Relaxed crystal structures

ScSeS (P-1), relaxed in r2SCAN:
{"group": "P-1", "cell": {"a": 3.892, "b": 5.166, "c": 6.981, "alpha": 70.28, "beta": 77.33, "gamma": 87.69}, "sites": [["Sc", "2i", 0.2078, 0.1741, 0.1787], ["Se", "2i", 0.3939, 0.7741, 0.5253], ["S", "2i", 0.2039, 0.7188, 0.0767]]}

AgSc5S8 (C2/m), relaxed in r2SCAN:
{"group": "C2/m", "cell": {"a": 12.747, "b": 7.447, "c": 7.545, "beta": 125.89}, "sites": [["Ag", "2a", 0, 0, 0], ["Sc", "2b", 0, 0.5, 0], ["Sc", "2c", 0, 0, 0.5], ["Sc", "2d", 0, 0.5, 0.5], ["Sc", "4f", 0.25, 0.25, 0.5], ["S", "4i", 0.2553, 0, 0.2744], ["S", "4i", 0.7499, 0, 0.2599], ["S", "8j", -0.0006, 0.257, 0.2574]]}

YScSe3 (Cmcm), relaxed in r2SCAN:
{"group": "Cmcm", "cell": {"a": 3.874, "b": 12.67, "c": 9.648}, "sites": [["Y", "4c", 0, 0.2519, 0.25], ["Sc", "4a", 0, 0, 0], ["Se", "4c", 0, 0.9142, 0.25], ["Se", "8f", 0, 0.3576, 0.5627]]}

YScSe3 (Cmcm), relaxed in r2SCANh:
{"group": "Cmcm", "cell": {"a": 3.872, "b": 12.658, "c": 9.638}, "sites": [["Y", "4c", 0, 0.2519, 0.25], ["Sc", "4a", 0, 0, 0], ["Se", "4c", 0, 0.9141, 0.25], ["Se", "8f", 0, 0.3576, 0.5624]]}
